Relaxed structures from a DFT study of a single Ru adatom at a B step (with a triangular microfacet) of Ru(0001)

They can include metastable forms and reference structures, such as a clean host or a free molecule. Learned potentials proposed many of the starting structures, and made any amorphous part.

A clean slab (Ru108, net moment 2.2 μB), relaxed in r2SCAN+rVV10 with the first 54 atoms held:
108
Lattice="8.0898 0 0 0 19.1606 0 0 0 24.7" pbc="T T F"
Ru 1.348 0.453 2
Ru 4.045 0.453 2
Ru 6.742 0.453 2
Ru 1.348 11.552 2.346
Ru 4.045 11.552 2.346
Ru 6.742 11.552 2.346
Ru 0 2.73 2.518
Ru 2.697 2.73 2.518
Ru 5.393 2.73 2.518
Ru 0 13.829 2.864
Ru 2.697 13.829 2.864
Ru 5.393 13.829 2.864
Ru 1.348 5.007 3.037
Ru 4.045 5.007 3.037
Ru 6.742 5.007 3.037
Ru 1.348 16.106 3.382
Ru 4.045 16.106 3.382
Ru 6.742 16.106 3.382
Ru 0 7.284 3.555
Ru 2.697 7.284 3.555
Ru 5.393 7.284 3.555
Ru 0 18.383 3.901
Ru 2.697 18.383 3.901
Ru 5.393 18.383 3.901
Ru 1.348 9.561 4.074
Ru 4.045 9.561 4.074
Ru 6.742 9.561 4.074
Ru 1.348 1.499 4.419
Ru 4.045 1.499 4.419
Ru 6.742 1.499 4.419
Ru 0 11.838 4.592
Ru 2.697 11.838 4.592
Ru 5.393 11.838 4.592
Ru 0 3.776 4.937
Ru 2.697 3.776 4.937
Ru 5.393 3.776 4.937
Ru 1.348 14.116 5.11
Ru 4.045 14.116 5.11
Ru 6.742 14.116 5.11
Ru 1.348 6.053 5.456
Ru 4.045 6.053 5.456
Ru 6.742 6.053 5.456
Ru 0 16.393 5.629
Ru 2.697 16.393 5.629
Ru 5.393 16.393 5.629
Ru 0 8.33 5.974
Ru 2.697 8.33 5.974
Ru 5.393 8.33 5.974
Ru 1.348 18.67 6.147
Ru 4.045 18.67 6.147
Ru 6.742 18.67 6.147
Ru 1.348 10.608 6.493
Ru 4.045 10.608 6.493
Ru 6.742 10.608 6.493
Ru 0 1.808 6.668
Ru 2.697 1.808 6.668
Ru 5.393 1.808 6.668
Ru 0 12.898 7.01
Ru 2.697 12.898 7.01
Ru 5.393 12.898 7.01
Ru 1.348 4.069 7.192
Ru 4.045 4.069 7.192
Ru 6.742 4.069 7.192
Ru 1.348 15.178 7.531
Ru 4.045 15.178 7.531
Ru 6.742 15.178 7.531
Ru 0 6.345 7.696
Ru 2.697 6.345 7.696
Ru 5.393 6.345 7.696
Ru 0 17.445 8.036
Ru 2.697 17.445 8.036
Ru 5.393 17.445 8.036
Ru 1.348 8.622 8.223
Ru 4.045 8.622 8.223
Ru 6.742 8.622 8.223
Ru 1.348 0.56 8.563
Ru 4.045 0.56 8.563
Ru 6.742 0.56 8.563
Ru 0 10.889 8.736
Ru 2.697 10.889 8.736
Ru 5.393 10.889 8.736
Ru 0 2.867 9.088
Ru 2.697 2.867 9.088
Ru 5.393 2.867 9.088
Ru 1.348 13.21 9.29
Ru 4.045 13.21 9.29
Ru 6.742 13.21 9.29
Ru 1.348 5.135 9.533
Ru 4.045 5.135 9.533
Ru 6.742 5.135 9.533
Ru 0 15.448 9.706
Ru 2.697 15.448 9.706
Ru 5.393 15.448 9.706
Ru 0 7.39 10.045
Ru 2.697 7.39 10.045
Ru 5.393 7.39 10.045
Ru 1.348 17.767 10.209
Ru 4.045 17.767 10.209
Ru 6.742 17.767 10.209
Ru 1.348 9.698 10.555
Ru 4.045 9.698 10.555
Ru 6.742 9.698 10.555
Ru 0 0.765 10.686
Ru 2.697 0.765 10.686
Ru 5.393 0.765 10.686
Ru 0 11.861 11.031
Ru 2.697 11.861 11.031
Ru 5.393 11.861 11.031

A clean slab (Ru108), relaxed in PBEsol with the first 54 atoms held:
108
Lattice="8.0733 0 0 0 19.1215 0 0 0 24.6496" pbc="T T F"
Ru 1.345 0.452 1.996
Ru 4.037 0.452 1.996
Ru 6.728 0.452 1.996
Ru 1.345 11.528 2.341
Ru 4.037 11.528 2.341
Ru 6.728 11.528 2.341
Ru 0 2.725 2.513
Ru 2.691 2.725 2.513
Ru 5.382 2.725 2.513
Ru 0 13.8 2.858
Ru 2.691 13.8 2.858
Ru 5.382 13.8 2.858
Ru 1.345 4.997 3.03
Ru 4.037 4.997 3.03
Ru 6.728 4.997 3.03
Ru 1.345 16.073 3.375
Ru 4.037 16.073 3.375
Ru 6.728 16.073 3.375
Ru 0 7.269 3.548
Ru 2.691 7.269 3.548
Ru 5.382 7.269 3.548
Ru 0 18.345 3.893
Ru 2.691 18.345 3.893
Ru 5.382 18.345 3.893
Ru 1.345 9.542 4.065
Ru 4.037 9.542 4.065
Ru 6.728 9.542 4.065
Ru 1.345 1.496 4.41
Ru 4.037 1.496 4.41
Ru 6.728 1.496 4.41
Ru 0 11.814 4.582
Ru 2.691 11.814 4.582
Ru 5.382 11.814 4.582
Ru 0 3.769 4.927
Ru 2.691 3.769 4.927
Ru 5.382 3.769 4.927
Ru 1.345 14.087 5.1
Ru 4.037 14.087 5.1
Ru 6.728 14.087 5.1
Ru 1.345 6.041 5.445
Ru 4.037 6.041 5.445
Ru 6.728 6.041 5.445
Ru 0 16.359 5.617
Ru 2.691 16.359 5.617
Ru 5.382 16.359 5.617
Ru 0 8.313 5.962
Ru 2.691 8.313 5.962
Ru 5.382 8.313 5.962
Ru 1.345 18.632 6.134
Ru 4.037 18.632 6.134
Ru 6.728 18.632 6.134
Ru 1.345 10.586 6.479
Ru 4.037 10.586 6.479
Ru 6.728 10.586 6.479
Ru 0 1.802 6.656
Ru 2.691 1.802 6.656
Ru 5.382 1.802 6.656
Ru 0 12.87 6.995
Ru 2.691 12.87 6.995
Ru 5.382 12.87 6.995
Ru 1.345 4.061 7.18
Ru 4.037 4.061 7.18
Ru 6.728 4.061 7.18
Ru 1.345 15.145 7.518
Ru 4.037 15.145 7.518
Ru 6.728 15.145 7.518
Ru 0 6.331 7.682
Ru 2.691 6.331 7.682
Ru 5.382 6.331 7.682
Ru 0 17.407 8.02
Ru 2.691 17.407 8.02
Ru 5.382 17.407 8.02
Ru 1.345 8.602 8.208
Ru 4.037 8.602 8.208
Ru 6.728 8.602 8.208
Ru 1.345 0.559 8.544
Ru 4.037 0.559 8.544
Ru 6.728 0.559 8.544
Ru 0 10.866 8.719
Ru 2.691 10.866 8.719
Ru 5.382 10.866 8.719
Ru 0 2.859 9.075
Ru 2.691 2.859 9.075
Ru 5.382 2.859 9.075
Ru 1.345 13.18 9.272
Ru 4.037 13.18 9.272
Ru 6.728 13.18 9.272
Ru 1.345 5.125 9.517
Ru 4.037 5.125 9.517
Ru 6.728 5.125 9.517
Ru 0 15.418 9.69
Ru 2.691 15.418 9.69
Ru 5.382 15.418 9.69
Ru 0 7.375 10.027
Ru 2.691 7.375 10.027
Ru 5.382 7.375 10.027
Ru 1.345 17.727 10.188
Ru 4.037 17.727 10.188
Ru 6.728 17.727 10.188
Ru 1.345 9.672 10.536
Ru 4.037 9.672 10.536
Ru 6.728 9.672 10.536
Ru 0 0.758 10.661
Ru 2.691 0.758 10.661
Ru 5.382 0.758 10.661
Ru 0 11.831 11.01
Ru 2.691 11.831 11.01
Ru 5.382 11.831 11.01

A clean slab (Ru108), relaxed in RPBE with the first 54 atoms held:
108
Lattice="8.2032 0 0 0 19.4292 0 0 0 25.0463" pbc="T T F"
Ru 1.367 0.46 2.028
Ru 4.102 0.46 2.028
Ru 6.836 0.46 2.028
Ru 1.367 11.714 2.379
Ru 4.102 11.714 2.379
Ru 6.836 11.714 2.379
Ru 0 2.769 2.554
Ru 2.734 2.769 2.554
Ru 5.469 2.769 2.554
Ru 0 14.023 2.904
Ru 2.734 14.023 2.904
Ru 5.469 14.023 2.904
Ru 1.367 5.077 3.079
Ru 4.102 5.077 3.079
Ru 6.836 5.077 3.079
Ru 1.367 16.331 3.43
Ru 4.102 16.331 3.43
Ru 6.836 16.331 3.43
Ru 0 7.386 3.605
Ru 2.734 7.386 3.605
Ru 5.469 7.386 3.605
Ru 0 18.64 3.955
Ru 2.734 18.64 3.955
Ru 5.469 18.64 3.955
Ru 1.367 9.695 4.131
Ru 4.102 9.695 4.131
Ru 6.836 9.695 4.131
Ru 1.367 1.52 4.481
Ru 4.102 1.52 4.481
Ru 6.836 1.52 4.481
Ru 0 12.005 4.656
Ru 2.734 12.005 4.656
Ru 5.469 12.005 4.656
Ru 0 3.829 5.007
Ru 2.734 3.829 5.007
Ru 5.469 3.829 5.007
Ru 1.367 14.313 5.182
Ru 4.102 14.313 5.182
Ru 6.836 14.313 5.182
Ru 1.367 6.138 5.532
Ru 4.102 6.138 5.532
Ru 6.836 6.138 5.532
Ru 0 16.622 5.707
Ru 2.734 16.622 5.707
Ru 5.469 16.622 5.707
Ru 0 8.447 6.058
Ru 2.734 8.447 6.058
Ru 5.469 8.447 6.058
Ru 1.367 18.931 6.233
Ru 4.102 18.931 6.233
Ru 6.836 18.931 6.233
Ru 1.367 10.756 6.584
Ru 4.102 10.756 6.584
Ru 6.836 10.756 6.584
Ru 0 1.832 6.76
Ru 2.734 1.832 6.76
Ru 5.469 1.832 6.76
Ru 0 13.078 7.105
Ru 2.734 13.078 7.105
Ru 5.469 13.078 7.105
Ru 1.367 4.127 7.293
Ru 4.102 4.127 7.293
Ru 6.836 4.127 7.293
Ru 1.367 15.389 7.637
Ru 4.102 15.389 7.637
Ru 6.836 15.389 7.637
Ru 0 6.434 7.804
Ru 2.734 6.434 7.804
Ru 5.469 6.434 7.804
Ru 0 17.689 8.148
Ru 2.734 17.689 8.148
Ru 5.469 17.689 8.148
Ru 1.367 8.742 8.34
Ru 4.102 8.742 8.34
Ru 6.836 8.742 8.34
Ru 1.367 0.57 8.685
Ru 4.102 0.57 8.685
Ru 6.836 0.57 8.685
Ru 0 11.041 8.86
Ru 2.734 11.041 8.86
Ru 5.469 11.041 8.86
Ru 0 2.906 9.209
Ru 2.734 2.906 9.209
Ru 5.469 2.906 9.209
Ru 1.367 13.392 9.417
Ru 4.102 13.392 9.417
Ru 6.836 13.392 9.417
Ru 1.367 5.208 9.662
Ru 4.102 5.208 9.662
Ru 6.836 5.208 9.662
Ru 0 15.665 9.838
Ru 2.734 15.665 9.838
Ru 5.469 15.665 9.838
Ru 0 7.494 10.183
Ru 2.734 7.494 10.183
Ru 5.469 7.494 10.183
Ru 1.367 18.014 10.348
Ru 4.102 18.014 10.348
Ru 6.836 18.014 10.348
Ru 1.367 9.833 10.702
Ru 4.102 9.833 10.702
Ru 6.836 9.833 10.702
Ru 0 0.765 10.836
Ru 2.734 0.765 10.836
Ru 5.469 0.765 10.836
Ru 0 12.023 11.185
Ru 2.734 12.023 11.185
Ru 5.469 12.023 11.185
